Relaxed structures from a DFT study of an adlayer of acac on Al/Ni-terminated NiAl(110)

They can include metastable forms and reference structures, such as a clean host or a free molecule. Learned potentials proposed many of the starting structures, and made any amorphous part.

A slab (Al56C5H7Ni56O2), relaxed in rev-vdW-DF2 with the first 56 atoms held:
126
Lattice="14.112 0 0 -4.704 11.6418 0 0 0 27.5" pbc="T T F"
Ni 0 0 6
Ni 7.056 0 6
Al 4.704 0.832 6
Al 11.76 0.832 6
Ni 2.352 1.663 6
Ni 9.408 1.663 6
Al 0 2.495 6
Al 7.056 2.495 6
Ni 4.704 3.326 6
Ni 11.76 3.326 6
Al 2.352 4.158 6
Al 9.408 4.158 6
Ni 0 4.989 6
Ni 7.056 4.989 6
Al -2.352 5.821 6
Al 4.704 5.821 6
Ni 2.352 6.652 6
Ni 9.408 6.652 6
Al 0 7.484 6
Al 7.056 7.484 6
Ni -2.352 8.316 6
Ni 4.704 8.316 6
Al 2.352 9.147 6
Al 9.408 9.147 6
Ni 0 9.979 6
Ni 7.056 9.979 6
Al -2.352 10.81 6
Al 4.704 10.81 6
Ni 3.528 0 8.037
Ni 10.584 0 8.037
Al 1.176 0.832 8.037
Al 8.232 0.832 8.037
Ni 5.88 1.663 8.037
Ni 12.936 1.663 8.037
Al 3.528 2.495 8.037
Al 10.584 2.495 8.037
Ni 1.176 3.326 8.037
Ni 8.232 3.326 8.037
Al -1.176 4.158 8.037
Al 5.88 4.158 8.037
Ni 3.528 4.989 8.037
Ni 10.584 4.989 8.037
Al 1.176 5.821 8.037
Al 8.232 5.821 8.037
Ni -1.176 6.652 8.037
Ni 5.88 6.652 8.037
Al 3.528 7.484 8.037
Al 10.584 7.484 8.037
Ni 1.176 8.316 8.037
Ni 8.232 8.316 8.037
Al -1.176 9.147 8.037
Al 5.88 9.147 8.037
Ni -3.528 9.979 8.037
Ni 3.528 9.979 8.037
Al 1.176 10.81 8.037
Al 8.232 10.81 8.037
Ni 0.006 0.005 10.035
Ni 7.05 0.01 10.022
Ni 2.352 1.663 10.045
Ni 9.411 1.67 10.034
Ni 4.7 3.319 10.032
Ni 11.759 3.327 10.045
Ni -0.007 4.986 10.035
Ni 7.064 4.978 10.018
Ni 9.416 6.652 10.032
Ni -2.353 8.316 10.046
Ni -0.009 9.979 10.034
Al 4.702 0.829 10.075
Al 11.769 0.836 10.057
Al 0 2.495 10.072
Al 7.056 2.494 10.074
Al 2.341 4.154 10.056
Al 9.41 4.16 10.074
Al -2.353 5.82 10.073
Al 4.7 5.816 10.062
Ni 2.365 6.661 10.08
Al -0.007 7.477 10.057
Al 7.062 7.486 10.061
Al 2.346 9.147 10.062
Al 9.415 9.156 10.056
Ni 7.043 9.97 10.081
Al -2.352 10.812 10.074
Al 4.706 10.816 10.061
Ni 4.704 8.316 10.163
Ni 5.893 6.638 11.937
Ni 3.518 9.996 11.945
Ni 3.527 0 11.998
Ni 10.593 0.022 11.96
Ni 5.882 1.663 11.994
Ni 12.933 1.67 11.993
Ni 1.179 3.323 11.994
Ni 8.23 3.329 11.993
Ni 3.512 4.964 11.959
Ni 10.583 4.99 11.998
Ni -1.18 6.657 11.993
Ni 1.152 8.314 11.96
Ni 8.258 8.323 11.958
Ni -3.529 9.976 11.995
Al 1.174 0.831 12.196
Al 8.235 0.83 12.19
Al 3.53 2.492 12.194
Al 10.581 2.499 12.196
Al -1.176 4.161 12.196
Al 5.876 4.163 12.185
Al 1.156 5.811 12.174
Al 8.228 5.827 12.188
Al 10.583 7.482 12.197
Al -1.178 9.151 12.199
Al 1.177 10.807 12.191
Al 8.248 10.826 12.174
Al 3.5 7.479 12.391
Al 5.892 9.17 12.401
O 3.607 7.466 14.21
O 5.917 9.101 14.222
H 3.359 5.001 15.188
C 4.155 6.959 15.259
C 6.188 8.424 15.283
H 8.3 8.56 15.288
C 5.378 7.396 15.786
C 3.403 5.839 15.907
C 7.464 8.791 15.973
H 2.362 6.148 16.088
H 7.493 9.878 16.144
H 5.719 6.907 16.698
H 3.862 5.498 16.841
H 7.608 8.258 16.92

A slab (Al56C5H7Ni56O2), relaxed in rev-vdW-DF2 with the first 56 atoms held:
126
Lattice="14.112 0 0 -4.704 11.6418 0 0 0 27.5" pbc="T T F"
Ni 0 0 6
Ni 7.056 0 6
Al 4.704 0.832 6
Al 11.76 0.832 6
Ni 2.352 1.663 6
Ni 9.408 1.663 6
Al 0 2.495 6
Al 7.056 2.495 6
Ni 4.704 3.326 6
Ni 11.76 3.326 6
Al 2.352 4.158 6
Al 9.408 4.158 6
Ni 0 4.989 6
Ni 7.056 4.989 6
Al -2.352 5.821 6
Al 4.704 5.821 6
Ni 2.352 6.652 6
Ni 9.408 6.652 6
Al 0 7.484 6
Al 7.056 7.484 6
Ni -2.352 8.316 6
Ni 4.704 8.316 6
Al 2.352 9.147 6
Al 9.408 9.147 6
Ni 0 9.979 6
Ni 7.056 9.979 6
Al -2.352 10.81 6
Al 4.704 10.81 6
Ni 3.528 0 8.037
Ni 10.584 0 8.037
Al 1.176 0.832 8.037
Al 8.232 0.832 8.037
Ni 5.88 1.663 8.037
Ni 12.936 1.663 8.037
Al 3.528 2.495 8.037
Al 10.584 2.495 8.037
Ni 1.176 3.326 8.037
Ni 8.232 3.326 8.037
Al -1.176 4.158 8.037
Al 5.88 4.158 8.037
Ni 3.528 4.989 8.037
Ni 10.584 4.989 8.037
Al 1.176 5.821 8.037
Al 8.232 5.821 8.037
Ni -1.176 6.652 8.037
Ni 5.88 6.652 8.037
Al 3.528 7.484 8.037
Al 10.584 7.484 8.037
Ni 1.176 8.316 8.037
Ni 8.232 8.316 8.037
Al -1.176 9.147 8.037
Al 5.88 9.147 8.037
Ni -3.528 9.979 8.037
Ni 3.528 9.979 8.037
Al 1.176 10.81 8.037
Al 8.232 10.81 8.037
Ni 14.095 0.026 10.016
Ni 2.38 1.67 10.045
Ni 9.403 1.664 10.03
Al 0.036 2.476 10.05
Ni 11.778 3.315 10.049
Ni 0.031 4.978 10.03
Ni 2.366 6.652 10.03
Al 7.037 7.468 10.029
Ni 4.681 8.307 10.037
Al 9.382 9.169 10.031
Ni 7.007 9.987 10.011
Al -2.344 10.818 10.038
Al 4.712 0.816 10.078
Al 11.742 0.818 10.055
Al 7.07 2.489 10.07
Ni 4.738 3.318 10.051
Al 2.395 4.159 10.053
Al 9.455 4.182 10.116
Ni 7.101 4.982 10.058
Al -2.35 5.826 10.119
Al 4.728 5.812 10.06
Al -0.025 7.468 10.093
Ni -2.394 8.305 10.148
Al 2.333 9.143 10.066
Ni -0.021 9.948 10.06
Al 4.672 10.806 10.063
Ni 2.34 11.634 10.053
Ni 9.432 6.684 10.157
Ni 8.088 8.421 11.884
Ni -3.608 10.127 11.892
Ni 5.903 1.646 12
Ni 12.945 1.589 11.964
Ni 1.295 3.296 11.973
Ni 8.248 3.326 11.986
Ni 3.611 4.972 11.991
Ni 5.885 6.655 11.99
Ni 1.165 8.313 11.991
Ni 3.492 9.966 11.997
Ni -1.192 11.617 11.999
Ni 5.844 11.593 11.982
Al -1.005 3.972 12.1
Ni 10.81 4.721 12.137
Ni -0.955 6.395 12.084
Al 8.226 0.816 12.201
Al 1.192 0.868 12.208
Al 10.593 2.364 12.169
Al 3.591 2.473 12.208
Al 5.934 4.153 12.219
Al 1.318 5.765 12.178
Al 8.232 5.878 12.241
Al 3.528 7.475 12.202
Al -1.254 9.138 12.25
Al 5.807 9.141 12.216
Al 1.147 10.791 12.215
Al 8.186 10.815 12.201
Al 10.363 7.755 12.392
O 9.563 6.478 13.572
O -2.276 8.042 13.553
C -1.532 6.869 13.906
C 10.397 5.391 13.96
C 11.812 5.636 14.022
H -1.758 4.858 14.573
H 8.775 4.177 14.727
H 0.12 7.979 14.757
C 9.77 4.532 15.031
C -0.55 7.149 15.022
H 10.394 3.652 15.242
H 0.073 6.266 15.226
H -1.102 7.416 15.942
H 9.666 5.125 15.958

A slab (Al56C5H7Ni56O2), relaxed in rev-vdW-DF2 with the first 56 atoms held:
126
Lattice="14.112 0 0 -4.704 11.6418 0 0 0 27.5" pbc="T T F"
Ni 0 0 6
Ni 7.056 0 6
Al 4.704 0.832 6
Al 11.76 0.832 6
Ni 2.352 1.663 6
Ni 9.408 1.663 6
Al 0 2.495 6
Al 7.056 2.495 6
Ni 4.704 3.326 6
Ni 11.76 3.326 6
Al 2.352 4.158 6
Al 9.408 4.158 6
Ni 0 4.989 6
Ni 7.056 4.989 6
Al -2.352 5.821 6
Al 4.704 5.821 6
Ni 2.352 6.652 6
Ni 9.408 6.652 6
Al 0 7.484 6
Al 7.056 7.484 6
Ni -2.352 8.316 6
Ni 4.704 8.316 6
Al 2.352 9.147 6
Al 9.408 9.147 6
Ni 0 9.979 6
Ni 7.056 9.979 6
Al -2.352 10.81 6
Al 4.704 10.81 6
Ni 3.528 0 8.037
Ni 10.584 0 8.037
Al 1.176 0.832 8.037
Al 8.232 0.832 8.037
Ni 5.88 1.663 8.037
Ni 12.936 1.663 8.037
Al 3.528 2.495 8.037
Al 10.584 2.495 8.037
Ni 1.176 3.326 8.037
Ni 8.232 3.326 8.037
Al -1.176 4.158 8.037
Al 5.88 4.158 8.037
Ni 3.528 4.989 8.037
Ni 10.584 4.989 8.037
Al 1.176 5.821 8.037
Al 8.232 5.821 8.037
Ni -1.176 6.652 8.037
Ni 5.88 6.652 8.037
Al 3.528 7.484 8.037
Al 10.584 7.484 8.037
Ni 1.176 8.316 8.037
Ni 8.232 8.316 8.037
Al -1.176 9.147 8.037
Al 5.88 9.147 8.037
Ni -3.528 9.979 8.037
Ni 3.528 9.979 8.037
Al 1.176 10.81 8.037
Al 8.232 10.81 8.037
Ni 7.056 0 10.045
Ni 2.358 1.654 10.023
Ni 9.401 1.658 10.035
Ni 4.712 3.326 10.034
Ni 7.056 4.989 10.046
Ni 9.399 6.653 10.031
Ni -2.36 8.328 10.017
Ni 4.711 8.319 10.035
Ni 0.003 9.986 10.032
Ni 7.057 9.978 10.045
Ni 9.404 11.635 10.034
Al 4.706 0.834 10.075
Al 11.75 0.827 10.057
Al -0.002 2.49 10.061
Al 7.056 2.493 10.073
Ni 11.773 3.335 10.081
Al 9.401 4.149 10.056
Al 2.357 4.158 10.062
Al 4.711 5.828 10.058
Al 11.754 5.819 10.061
Ni 2.339 6.644 10.08
Al 0.004 7.489 10.061
Al 7.056 7.485 10.073
Al 9.406 9.145 10.074
Al 2.363 9.151 10.056
Al -2.352 10.811 10.074
Al 4.704 10.809 10.072
Ni 0 4.99 10.163
Ni 1.187 3.31 11.946
Ni -1.188 6.668 11.936
Ni 3.526 0.001 11.994
Ni 12.927 1.641 11.96
Ni 5.88 1.663 11.998
Ni 8.232 3.329 11.995
Ni 3.551 4.991 11.961
Ni 10.557 4.982 11.958
Ni 5.884 6.648 11.993
Ni 1.192 8.341 11.959
Ni 8.233 8.315 11.998
Ni -3.526 9.977 11.993
Ni 3.525 9.982 11.994
Ni 5.883 11.635 11.993
Al 1.173 0.834 12.19
Al 8.233 0.832 12.196
Al 3.526 2.498 12.191
Al 10.568 2.479 12.173
Al 5.882 4.155 12.199
Al 8.233 5.823 12.197
Al 3.548 7.494 12.174
Al 10.588 7.479 12.187
Al -1.173 9.142 12.185
Al 5.88 9.144 12.196
Al 1.173 10.813 12.194
Al 8.235 10.806 12.196
Al -1.189 4.135 12.399
Al 1.203 5.826 12.395
O -1.208 4.214 14.22
O 1.102 5.849 14.214
H 10.509 4.776 15.244
H 1.345 8.318 15.189
C -1.491 4.902 15.27
C 0.547 6.36 15.257
C -0.683 5.931 15.775
C 11.333 4.548 15.946
C 1.298 7.479 15.908
H 11.296 3.464 16.127
H 2.337 7.17 16.094
H -1.032 6.427 16.68
H 0.834 7.821 16.84
H 11.177 5.093 16.884

A slab (Al56C5H7Ni56O2), relaxed in rev-vdW-DF2 with the first 56 atoms held:
126
Lattice="14.112 0 0 -4.704 11.6418 0 0 0 27.5" pbc="T T F"
Ni 0 0 6
Ni 7.056 0 6
Al 4.704 0.832 6
Al 11.76 0.832 6
Ni 2.352 1.663 6
Ni 9.408 1.663 6
Al 0 2.495 6
Al 7.056 2.495 6
Ni 4.704 3.326 6
Ni 11.76 3.326 6
Al 2.352 4.158 6
Al 9.408 4.158 6
Ni 0 4.989 6
Ni 7.056 4.989 6
Al -2.352 5.821 6
Al 4.704 5.821 6
Ni 2.352 6.652 6
Ni 9.408 6.652 6
Al 0 7.484 6
Al 7.056 7.484 6
Ni -2.352 8.316 6
Ni 4.704 8.316 6
Al 2.352 9.147 6
Al 9.408 9.147 6
Ni 0 9.979 6
Ni 7.056 9.979 6
Al -2.352 10.81 6
Al 4.704 10.81 6
Ni 3.528 0 8.037
Ni 10.584 0 8.037
Al 1.176 0.832 8.037
Al 8.232 0.832 8.037
Ni 5.88 1.663 8.037
Ni 12.936 1.663 8.037
Al 3.528 2.495 8.037
Al 10.584 2.495 8.037
Ni 1.176 3.326 8.037
Ni 8.232 3.326 8.037
Al -1.176 4.158 8.037
Al 5.88 4.158 8.037
Ni 3.528 4.989 8.037
Ni 10.584 4.989 8.037
Al 1.176 5.821 8.037
Al 8.232 5.821 8.037
Ni -1.176 6.652 8.037
Ni 5.88 6.652 8.037
Al 3.528 7.484 8.037
Al 10.584 7.484 8.037
Ni 1.176 8.316 8.037
Ni 8.232 8.316 8.037
Al -1.176 9.147 8.037
Al 5.88 9.147 8.037
Ni -3.528 9.979 8.037
Ni 3.528 9.979 8.037
Al 1.176 10.81 8.037
Al 8.232 10.81 8.037
Ni 0.009 0 10.033
Ni 2.352 1.663 10.046
Ni 4.696 3.326 10.032
Ni 0.007 4.992 10.035
Ni 7.048 5.001 10.018
Ni 2.353 6.652 10.045
Ni 9.411 6.66 10.032
Ni -2.352 8.315 10.045
Ni 4.7 8.309 10.034
Ni -0.006 9.974 10.035
Ni 7.062 9.969 10.022
Ni 7.069 0.009 10.08
Al 4.697 0.823 10.056
Al 11.766 0.832 10.062
Al 0.007 2.502 10.057
Al 7.05 2.493 10.061
Ni 11.747 3.317 10.081
Al 2.353 4.159 10.073
Al 9.412 4.163 10.061
Al -2.341 5.825 10.056
Al 4.702 5.819 10.074
Al 0 7.483 10.072
Al 7.056 7.484 10.074
Al 2.342 9.143 10.057
Al 9.41 9.149 10.075
Al -2.352 10.809 10.073
Al 4.702 10.805 10.062
Ni 9.408 1.663 10.163
Ni 8.221 3.342 11.937
Ni 5.892 11.625 11.945
Ni 3.528 0.002 11.995
Ni 5.853 1.656 11.958
Ni 12.96 1.664 11.96
Ni 1.18 3.322 11.993
Ni 3.529 4.988 11.998
Ni 10.599 5.014 11.959
Ni -1.179 6.655 11.995
Ni 5.882 6.65 11.993
Ni 1.179 8.308 11.993
Ni 8.23 8.316 11.994
Ni -3.527 9.978 11.998
Ni 3.519 9.956 11.961
Al 1.178 0.828 12.199
Al 3.529 2.497 12.197
Al -1.156 4.167 12.174
Al 5.884 4.152 12.187
Al 1.176 5.817 12.196
Al 8.236 5.815 12.186
Al 3.531 7.48 12.196
Al 10.581 7.486 12.194
Al -1.174 9.148 12.196
Al 5.877 9.149 12.19
Al 1.161 10.794 12.174
Al 8.231 10.813 12.191
Al 8.219 0.808 12.397
Al 10.611 2.499 12.396
O 8.217 0.898 14.218
O 10.532 2.526 14.216
H 5.821 1.476 15.231
H 10.806 4.973 15.232
C 7.934 1.583 15.269
C 9.984 3.024 15.269
C 8.751 2.6 15.784
C 6.639 1.238 15.937
C 10.749 4.124 15.937
H 6.591 0.153 16.114
H 11.784 3.798 16.117
H 8.406 3.09 16.694
H 6.483 1.781 16.876
H 10.29 4.457 16.875

A slab (Al56C5H7Ni56O2), relaxed in rev-vdW-DF2 with the first 56 atoms held:
126
Lattice="14.112 0 0 -4.704 11.6418 0 0 0 27.5" pbc="T T F"
Ni 0 0 6
Ni 7.056 0 6
Al 4.704 0.832 6
Al 11.76 0.832 6
Ni 2.352 1.663 6
Ni 9.408 1.663 6
Al 0 2.495 6
Al 7.056 2.495 6
Ni 4.704 3.326 6
Ni 11.76 3.326 6
Al 2.352 4.158 6
Al 9.408 4.158 6
Ni 0 4.989 6
Ni 7.056 4.989 6
Al -2.352 5.821 6
Al 4.704 5.821 6
Ni 2.352 6.652 6
Ni 9.408 6.652 6
Al 0 7.484 6
Al 7.056 7.484 6
Ni -2.352 8.316 6
Ni 4.704 8.316 6
Al 2.352 9.147 6
Al 9.408 9.147 6
Ni 0 9.979 6
Ni 7.056 9.979 6
Al -2.352 10.81 6
Al 4.704 10.81 6
Ni 3.528 0 8.037
Ni 10.584 0 8.037
Al 1.176 0.832 8.037
Al 8.232 0.832 8.037
Ni 5.88 1.663 8.037
Ni 12.936 1.663 8.037
Al 3.528 2.495 8.037
Al 10.584 2.495 8.037
Ni 1.176 3.326 8.037
Ni 8.232 3.326 8.037
Al -1.176 4.158 8.037
Al 5.88 4.158 8.037
Ni 3.528 4.989 8.037
Ni 10.584 4.989 8.037
Al 1.176 5.821 8.037
Al 8.232 5.821 8.037
Ni -1.176 6.652 8.037
Ni 5.88 6.652 8.037
Al 3.528 7.484 8.037
Al 10.584 7.484 8.037
Ni 1.176 8.316 8.037
Ni 8.232 8.316 8.037
Al -1.176 9.147 8.037
Al 5.88 9.147 8.037
Ni -3.528 9.979 8.037
Ni 3.528 9.979 8.037
Al 1.176 10.81 8.037
Al 8.232 10.81 8.037
Ni 9.416 1.663 10.034
Ni 11.76 3.326 10.046
Ni -0.009 4.99 10.031
Ni 2.344 6.665 10.017
Ni 9.415 6.656 10.035
Ni -2.352 8.315 10.045
Ni 4.707 8.323 10.032
Ni -0.004 9.973 10.034
Ni 7.055 9.979 10.045
Ni 2.358 11.633 10.023
Ni 9.401 11.637 10.035
Al 4.702 0.827 10.061
Al 11.76 0.83 10.073
Ni 2.365 1.672 10.081
Al -0.007 2.486 10.056
Al 7.061 2.495 10.062
Al 2.346 4.156 10.06
Al 9.415 4.165 10.058
Ni 7.043 4.981 10.08
Al -2.352 5.822 10.073
Al 4.707 5.826 10.061
Al -0.002 7.482 10.074
Al 7.067 7.488 10.056
Al 2.352 9.148 10.074
Al 9.408 9.146 10.072
Al -2.362 10.806 10.057
Al 4.706 10.813 10.075
Ni 4.704 3.327 10.163
Ni 5.889 1.647 11.946
Ni 3.515 5.005 11.936
Ni 10.584 0 11.998
Ni 12.936 1.666 11.995
Ni 1.149 3.319 11.957
Ni 8.255 3.328 11.961
Ni 10.588 4.985 11.993
Ni -1.175 6.652 11.998
Ni 5.895 6.678 11.958
Ni 1.178 8.314 11.993
Ni 8.228 8.319 11.994
Ni -3.525 9.972 11.993
Ni 3.526 9.98 11.994
Ni -1.185 11.621 11.961
Al 1.16 0.816 12.173
Al 8.23 0.836 12.191
Al 10.586 2.492 12.199
Al -1.175 4.16 12.197
Al 1.179 5.816 12.187
Al 8.251 5.831 12.174
Al 3.531 7.479 12.185
Al 10.583 7.481 12.196
Al -1.174 9.144 12.196
Al 5.877 9.15 12.194
Al 1.173 10.813 12.191
Al 8.233 10.811 12.196
Al 3.515 2.472 12.402
Al 5.907 4.163 12.396
O 3.487 2.552 14.225
O 5.799 4.185 14.216
H 1.085 3.131 15.223
C 5.235 4.712 15.246
H 6.031 6.669 15.152
C 3.196 3.255 15.263
C 4 4.291 15.759
C 1.903 2.911 15.934
C 5.978 5.843 15.886
H 1.863 1.83 16.13
H 7.016 5.538 16.086
H 3.643 4.801 16.653
H 5.505 6.2 16.808
H 1.74 3.469 16.863

A slab (Al56C10H14Ni56O4), relaxed in rev-vdW-DF2 with the first 56 atoms held:
140
Lattice="14.112 0 0 -4.704 11.6418 0 0 0 27.5" pbc="T T F"
Ni 0 0 6
Ni 7.056 0 6
Al 4.704 0.832 6
Al 11.76 0.832 6
Ni 2.352 1.663 6
Ni 9.408 1.663 6
Al 0 2.495 6
Al 7.056 2.495 6
Ni 4.704 3.326 6
Ni 11.76 3.326 6
Al 2.352 4.158 6
Al 9.408 4.158 6
Ni 0 4.989 6
Ni 7.056 4.989 6
Al -2.352 5.821 6
Al 4.704 5.821 6
Ni 2.352 6.652 6
Ni 9.408 6.652 6
Al 0 7.484 6
Al 7.056 7.484 6
Ni -2.352 8.316 6
Ni 4.704 8.316 6
Al 2.352 9.147 6
Al 9.408 9.147 6
Ni 0 9.979 6
Ni 7.056 9.979 6
Al -2.352 10.81 6
Al 4.704 10.81 6
Ni 3.528 0 8.037
Ni 10.584 0 8.037
Al 1.176 0.832 8.037
Al 8.232 0.832 8.037
Ni 5.88 1.663 8.037
Ni 12.936 1.663 8.037
Al 3.528 2.495 8.037
Al 10.584 2.495 8.037
Ni 1.176 3.326 8.037
Ni 8.232 3.326 8.037
Al -1.176 4.158 8.037
Al 5.88 4.158 8.037
Ni 3.528 4.989 8.037
Ni 10.584 4.989 8.037
Al 1.176 5.821 8.037
Al 8.232 5.821 8.037
Ni -1.176 6.652 8.037
Ni 5.88 6.652 8.037
Al 3.528 7.484 8.037
Al 10.584 7.484 8.037
Ni 1.176 8.316 8.037
Ni 8.232 8.316 8.037
Al -1.176 9.147 8.037
Al 5.88 9.147 8.037
Ni -3.528 9.979 8.037
Ni 3.528 9.979 8.037
Al 1.176 10.81 8.037
Al 8.232 10.81 8.037
Ni 9.415 1.665 10.039
Al 7.075 2.507 10.039
Ni 11.753 3.324 10.036
Ni -0.01 4.992 10.014
Ni 7.062 4.992 10.038
Ni 9.403 6.646 10.037
Ni 2.361 6.651 10.017
Ni 4.712 8.316 10.038
Al 9.39 9.132 10.039
Ni 7.051 9.974 10.039
Ni 0.003 0.007 10.064
Al 4.717 0.839 10.052
Al 11.753 0.824 10.056
Ni 2.346 1.672 10.119
Al -0.007 2.49 10.06
Ni 4.696 3.326 10.064
Al 2.356 4.164 10.06
Al 9.409 4.158 10.072
Al 4.716 5.828 10.058
Al 11.75 5.813 10.059
Al -0.002 7.478 10.061
Al 7.056 7.482 10.072
Ni -2.344 8.315 10.068
Al 2.359 9.149 10.062
Ni 0.005 9.972 10.132
Al -2.364 10.801 10.052
Al 4.711 10.815 10.058
Ni 2.35 11.634 10.067
Ni 5.923 1.692 11.925
Ni 1.17 3.336 11.935
Ni 1.183 8.301 11.945
Ni -3.568 9.946 11.924
Ni -1.176 11.641 11.893
Ni 12.914 1.656 11.96
Ni 8.232 3.324 11.993
Ni 3.54 5.013 11.958
Ni 10.589 4.98 11.995
Ni -1.182 6.628 11.96
Ni 5.877 6.655 11.997
Ni 8.236 8.311 11.993
Ni 3.551 9.98 11.964
Ni 5.884 11.639 11.992
Al 8.256 0.837 12.177
Al 10.585 2.493 12.196
Al -1.167 4.147 12.188
Al 5.897 4.171 12.172
Al 1.177 5.817 12.183
Al 8.233 5.818 12.195
Al 3.523 7.49 12.191
Al 10.57 7.461 12.174
Al 5.884 9.144 12.198
Al 8.216 10.797 12.174
Al 1.164 0.805 12.374
Al 3.557 2.499 12.371
Al -1.193 9.121 12.375
Al 1.205 10.818 12.376
O 1.189 0.844 14.216
O 3.504 2.487 14.212
O -1.234 9.25 14.195
O 1.071 10.881 14.195
H 3.661 4.988 15.136
H 12.893 1.514 15.155
C 0.89 1.554 15.247
H 6.081 1.67 15.197
C 2.933 3.009 15.241
H -3.624 9.766 15.209
C -1.514 9.926 15.252
C 0.527 11.374 15.251
C 1.701 2.579 15.757
C -0.699 10.94 15.774
C 5.996 0.835 15.917
C -0.43 1.248 15.884
C 3.656 4.159 15.87
C -2.805 9.565 15.923
H 4.71 3.895 16.043
H 13.588 0.166 16.058
H 7.022 0.497 16.13
H -2.825 8.484 16.129
H 1.336 3.095 16.644
H -1.048 11.432 16.681
H 5.519 1.186 16.84
H -0.595 1.797 16.819
H 3.192 4.5 16.803
H -2.974 10.126 16.851

A slab (Al56C10H14Ni56O4), relaxed in rev-vdW-DF2 with the first 56 atoms held:
140
Lattice="14.112 0 0 -4.704 11.6418 0 0 0 27.5" pbc="T T F"
Ni 0 0 6
Ni 7.056 0 6
Al 4.704 0.832 6
Al 11.76 0.832 6
Ni 2.352 1.663 6
Ni 9.408 1.663 6
Al 0 2.495 6
Al 7.056 2.495 6
Ni 4.704 3.326 6
Ni 11.76 3.326 6
Al 2.352 4.158 6
Al 9.408 4.158 6
Ni 0 4.989 6
Ni 7.056 4.989 6
Al -2.352 5.821 6
Al 4.704 5.821 6
Ni 2.352 6.652 6
Ni 9.408 6.652 6
Al 0 7.484 6
Al 7.056 7.484 6
Ni -2.352 8.316 6
Ni 4.704 8.316 6
Al 2.352 9.147 6
Al 9.408 9.147 6
Ni 0 9.979 6
Ni 7.056 9.979 6
Al -2.352 10.81 6
Al 4.704 10.81 6
Ni 3.528 0 8.037
Ni 10.584 0 8.037
Al 1.176 0.832 8.037
Al 8.232 0.832 8.037
Ni 5.88 1.663 8.037
Ni 12.936 1.663 8.037
Al 3.528 2.495 8.037
Al 10.584 2.495 8.037
Ni 1.176 3.326 8.037
Ni 8.232 3.326 8.037
Al -1.176 4.158 8.037
Al 5.88 4.158 8.037
Ni 3.528 4.989 8.037
Ni 10.584 4.989 8.037
Al 1.176 5.821 8.037
Al 8.232 5.821 8.037
Ni -1.176 6.652 8.037
Ni 5.88 6.652 8.037
Al 3.528 7.484 8.037
Al 10.584 7.484 8.037
Ni 1.176 8.316 8.037
Ni 8.232 8.316 8.037
Al -1.176 9.147 8.037
Al 5.88 9.147 8.037
Ni -3.528 9.979 8.037
Ni 3.528 9.979 8.037
Al 1.176 10.81 8.037
Al 8.232 10.81 8.037
Ni 9.415 1.665 10.039
Al 7.075 2.507 10.039
Ni 11.753 3.324 10.036
Ni -0.01 4.992 10.014
Ni 7.062 4.993 10.038
Ni 9.403 6.646 10.037
Ni 2.361 6.652 10.017
Ni 4.712 8.316 10.038
Al 9.39 9.133 10.039
Ni 7.051 9.974 10.039
Ni 0.003 0.007 10.064
Al 4.717 0.84 10.052
Al 11.753 0.824 10.056
Ni 2.346 1.673 10.119
Al -0.007 2.491 10.06
Ni 4.696 3.327 10.064
Al 2.356 4.164 10.06
Al 9.408 4.158 10.072
Al 4.716 5.828 10.058
Al 11.75 5.814 10.059
Al -0.003 7.479 10.062
Al 7.056 7.482 10.072
Ni -2.344 8.316 10.068
Al 2.359 9.149 10.062
Ni 0.004 9.972 10.132
Al -2.364 10.801 10.052
Al 4.711 10.815 10.058
Ni 2.35 11.635 10.067
Ni 3.528 -0.001 11.893
Ni 5.923 1.692 11.925
Ni 1.169 3.337 11.935
Ni 1.183 8.302 11.945
Ni -3.568 9.947 11.924
Ni 12.914 1.656 11.96
Ni 8.231 3.324 11.993
Ni 3.54 5.013 11.957
Ni 10.588 4.98 11.995
Ni -1.182 6.629 11.96
Ni 5.877 6.656 11.997
Ni 8.236 8.312 11.993
Ni 3.55 9.98 11.964
Ni 5.884 11.64 11.992
Al 8.256 0.838 12.177
Al 10.585 2.493 12.196
Al -1.168 4.147 12.188
Al 5.897 4.172 12.172
Al 1.177 5.817 12.183
Al 8.233 5.818 12.195
Al 3.523 7.491 12.191
Al 10.571 7.461 12.174
Al 5.884 9.144 12.198
Al 8.217 10.797 12.174
Al 1.163 0.805 12.375
Al 3.557 2.499 12.371
Al -1.193 9.122 12.378
Al 1.205 10.818 12.378
O 1.189 0.849 14.216
O 3.503 2.492 14.211
O -1.231 9.254 14.199
O 1.075 10.886 14.197
H 3.656 4.995 15.131
H 12.891 1.519 15.152
C 0.888 1.56 15.246
H 6.086 1.678 15.186
C 2.931 3.015 15.239
H -3.623 9.769 15.201
C 0.527 11.385 15.248
C -1.514 9.936 15.252
C 1.7 2.585 15.755
C -0.701 10.953 15.77
C 5.994 0.849 15.911
C -0.432 1.255 15.882
C 3.652 4.168 15.867
C -2.807 9.579 15.921
H 4.706 3.905 16.039
H 13.586 0.173 16.058
H 7.017 0.51 16.134
H -2.824 8.501 16.14
H 1.333 3.103 16.641
H -1.052 11.45 16.673
H 5.512 1.209 16.828
H -0.598 1.806 16.816
H 3.188 4.51 16.799
H -2.981 10.15 16.842
